Relaxed crystal structures

ScTi3N5 (Cmcm), relaxed in r2SCAN:
{"group": "Cmcm", "cell": {"a": 2.952, "b": 9.799, "c": 12.638}, "sites": [["Sc", "4c", 0, 0.4811, 0.25], ["Ti", "4a", 0, 0, 0], ["Ti", "8f", 0, 0.2647, 0.6144], ["N", "4c", 0, 0.8235, 0.25], ["N", "8f", 0, 0.1012, 0.1425], ["N", "8f", 0, 0.367, 0.0499]]}

ScTi3N5 (P-1), relaxed in r2SCAN:
{"group": "P-1", "cell": {"a": 5.286, "b": 6.08, "c": 6.741, "alpha": 76.05, "beta": 105.54, "gamma": 105.79}, "sites": [["Sc", "2i", 0.2877, 0.557, 0.5891], ["Ti", "2i", 0.4786, 0.2419, -0.018], ["Ti", "2i", 0.6945, 0.9392, 0.4112], ["Ti", "2i", 0.94, 0.694, 0.8259], ["N", "2i", 0.2327, 0.9456, 0.8938], ["N", "2i", 0.4492, 0.6698, 0.2988], ["N", "2i", 0.0125, 0.2463, 0.4649], ["N", "2i", 0.2149, 0.474, 0.9158], ["N", "2i", 0.401, 0.1538, 0.3061]]}

ScTi3N5 (Cmcm), relaxed in r2SCAN:
{"group": "Cmcm", "cell": {"a": 2.905, "b": 9.903, "c": 12.777}, "sites": [["Ti", "4c", 0, 0.4945, 0.25], ["Sc", "4a", 0, 0, 0], ["Ti", "8f", 0, 0.2591, 0.6158], ["N", "4c", 0, 0.8462, 0.25], ["N", "8f", 0, 0.1021, 0.153], ["N", "8f", 0, 0.3562, 0.0512]]}

ScTi3N5 (C2/m), relaxed in r2SCAN:
{"group": "C2/m", "cell": {"a": 9.809, "b": 2.956, "c": 13.519, "beta": 110.15}, "sites": [["Sc", "4i", 0.7025, 0, 0.1886], ["Ti", "4i", 0.8898, 0, 0.0514], ["Ti", "4i", 0.0263, 0, 0.3272], ["Ti", "4i", 0.3415, 0, 0.439], ["N", "4i", 0.2759, 0, 0.091], ["N", "4i", 0.0505, 0, 0.1991], ["N", "4i", 0.3773, 0, 0.3066], ["N", "4i", 0.3114, 0, 0.599], ["N", "2c", 0, 0, 0.5], ["N", "2b", 0, 0.5, 0]]}

ScTi3N5 (P-1), relaxed in r2SCAN:
{"group": "P-1", "cell": {"a": 5.449, "b": 5.471, "c": 7.833, "alpha": 104.67, "beta": 108.87, "gamma": 99.82}, "sites": [["Sc", "2i", 0.1057, 0.2073, 0.1978], ["Ti", "2i", 0.2187, 0.3368, 0.867], ["Ti", "2i", 0.2824, 0.6638, 0.6217], ["Ti", "2i", 0.3931, 0.8087, 0.2999], ["N", "2i", 0.0364, 0.5662, 0.3434], ["N", "2i", 0.0951, 0.8068, 0.0827], ["N", "2i", 0.2649, 0.0047, 0.7488], ["N", "2i", 0.418, 0.1865, 0.4322], ["N", "2i", 0.4597, 0.4567, 0.1657]]}

ScTi3N5 (Cm), relaxed in r2SCAN:
{"group": "Cm", "cell": {"a": 10.224, "b": 3.01, "c": 7.472, "beta": 121.58}, "sites": [["Sc", "2a", 0.6, 0, 0.4], ["Ti", "2a", 0.2313, 0, 0.8355], ["Ti", "2a", 0.4218, 0, 0.6409], ["Ti", "2a", 0.7879, 0, 0.2037], ["N", "2a", 0.2181, 0, 0.3323], ["N", "2a", 0.3796, 0, 0.1308], ["N", "2a", 0.6316, 0, 0.899], ["N", "2a", 0.8199, 0, 0.7192], ["N", "2a", 0.0064, 0, 0.5269]]}

ScTi3N5 (Cmc21), relaxed in r2SCAN:
{"group": "Cmc2_1", "cell": {"a": 2.983, "b": 9.979, "c": 25.424}, "sites": [["Sc", "4a", 0, 0.7852, 0.25], ["Sc", "4a", 0, 0.576, 0.0708], ["Ti", "4a", 0, 0.9609, 0.8171], ["Ti", "4a", 0, 0.6928, 0.874], ["Ti", "4a", 0, 0.4283, 0.9266], ["Ti", "4a", 0, 0.8386, 0.0177], ["Ti", "4a", 0, 0.3091, 0.129], ["Ti", "4a", 0, 0.0431, 0.1836], ["N", "4a", 0, 0.5931, 0.8029], ["N", "4a", 0, 0.3276, 0.8487], ["N", "4a", 0, 0.0605, 0.8958], ["N", "4a", 0, 0.8009, 0.9423], ["N", "4a", 0, 0.4628, 0.0012], ["N", "4a", 0, 0.2206, 0.0525], ["N", "4a", 0, 0.9351, 0.1023], ["N", "4a", 0, 0.6752, 0.1526], ["N", "4a", 0, 0.4099, 0.1971], ["N", "4a", 0, 0.1312, 0.2501]]}

ScTi3N5 (P3m1), relaxed in r2SCAN:
{"group": "P3m1", "cell": {"a": 3.044, "c": 84.575}, "sites": [["N", "1a", 0, 0, 0.004], ["Ti", "1b", "1/3", "2/3", 0.0125], ["N", "1c", "2/3", "1/3", 0.0308], ["Ti", "1a", 0, 0, 0.0439], ["N", "1b", "1/3", "2/3", 0.0583], ["Ti", "1c", "2/3", "1/3", 0.0727], ["N", "1a", 0, 0, 0.087], ["Sc", "1b", "1/3", "2/3", 0.1026], ["N", "1c", "2/3", "1/3", 0.1185], ["Ti", "1a", 0, 0, 0.1327], ["N", "1b", "1/3", "2/3", 0.1468], ["Ti", "1c", "2/3", "1/3", 0.1611], ["N", "1a", 0, 0, 0.1754], ["Ti", "1b", "1/3", "2/3", 0.1896], ["N", "1c", "2/3", "1/3", 0.2039], ["Sc", "1a", 0, 0, 0.2196], ["N", "1b", "1/3", "2/3", 0.2353], ["Ti", "1c", "2/3", "1/3", 0.2497], ["N", "1a", 0, 0, 0.2638], ["Ti", "1b", "1/3", "2/3", 0.2778], ["N", "1c", "2/3", "1/3", 0.2922], ["Sc", "1a", 0, 0, 0.3079], ["N", "1b", "1/3", "2/3", 0.3237], ["Ti", "1c", "2/3", "1/3", 0.3379], ["N", "1a", 0, 0, 0.3521], ["Ti", "1b", "1/3", "2/3", 0.3664], ["N", "1c", "2/3", "1/3", 0.3806], ["Ti", "1a", 0, 0, 0.3948], ["N", "1b", "1/3", "2/3", 0.4091], ["Sc", "1c", "2/3", "1/3", 0.4248], ["N", "1a", 0, 0, 0.4405], ["Ti", "1b", "1/3", "2/3", 0.4549], ["N", "1c", "2/3", "1/3", 0.469], ["Ti", "1a", 0, 0, 0.483], ["N", "1b", "1/3", "2/3", 0.4974], ["Sc", "1c", "2/3", "1/3", 0.5131], ["N", "1a", 0, 0, 0.5288], ["Ti", "1b", "1/3", "2/3", 0.5433], ["N", "1c", "2/3", "1/3", 0.5573], ["Ti", "1a", 0, 0, 0.5713], ["N", "1b", "1/3", "2/3", 0.5857], ["Sc", "1c", "2/3", "1/3", 0.6015], ["N", "1a", 0, 0, 0.6172], ["Ti", "1b", "1/3", "2/3", 0.6314], ["N", "1c", "2/3", "1/3", 0.6456], ["Ti", "1a", 0, 0, 0.6599], ["N", "1b", "1/3", "2/3", 0.6742], ["Ti", "1c", "2/3", "1/3", 0.6883], ["N", "1a", 0, 0, 0.7026], ["Sc", "1b", "1/3", "2/3", 0.7184], ["N", "1c", "2/3", "1/3", 0.7341], ["Ti", "1a", 0, 0, 0.7484], ["N", "1b", "1/3", "2/3", 0.7627], ["Ti", "1c", "2/3", "1/3", 0.7772], ["N", "1a", 0, 0, 0.7903], ["Ti", "1b", "1/3", "2/3", 0.8085], ["N", "1c", "2/3", "1/3", 0.817], ["N", "1a", 0, 0, 0.8536], ["N", "1a", 0, 0, 0.8665], ["N", "1b", "1/3", "2/3", 0.9041], ["N", "1b", "1/3", "2/3", 0.917], ["N", "1c", "2/3", "1/3", 0.9545], ["N", "1c", "2/3", "1/3", 0.9674]]}

ScTi3N5 (Cmcm), relaxed in r2SCAN+rVV10:
{"group": "Cmcm", "cell": {"a": 2.948, "b": 9.783, "c": 12.6}, "sites": [["Sc", "4c", 0, 0.4808, 0.25], ["Ti", "4a", 0, 0, 0], ["Ti", "8f", 0, 0.265, 0.6143], ["N", "4c", 0, 0.8231, 0.25], ["N", "8f", 0, 0.1009, 0.1427], ["N", "8f", 0, 0.3669, 0.0499]]}

YTi3N5 (Cm), relaxed in r2SCAN:
{"group": "Cm", "cell": {"a": 10.596, "b": 3.06, "c": 7.572, "beta": 121.26}, "sites": [["Y", "2a", 0.6, 0, 0.4], ["Ti", "2a", 0.2291, 0, 0.839], ["Ti", "2a", 0.426, 0, 0.6539], ["Ti", "2a", 0.7855, 0, 0.2001], ["N", "2a", 0.232, 0, 0.3417], ["N", "2a", 0.3714, 0, 0.1279], ["N", "2a", 0.6333, 0, 0.9077], ["N", "2a", 0.8219, 0, 0.7317], ["N", "2a", 0.0075, 0, 0.5468]]}

ScTi3N5 (P-1), relaxed in r2SCAN:
{"group": "P-1", "cell": {"a": 5.312, "b": 6.048, "c": 7.454, "alpha": 89.76, "beta": 119.99, "gamma": 73.74}, "sites": [["Sc", "2i", 0.1775, 0.9553, 0.3785], ["Ti", "2i", 0.1774, 0.4547, 0.377], ["Ti", "2i", 0.4367, 0.1439, 0.8169], ["Ti", "2i", 0.4445, 0.6394, 0.8124], ["N", "2i", 0.3899, 0.1663, 0.3032], ["N", "2i", 0.4004, 0.6405, 0.3078], ["N", "2i", 0.737, 0.0675, 0.1123], ["N", "2i", 0.7592, 0.5612, 0.1203], ["N", "2i", 0.0009, 0.261, 0.4997]]}
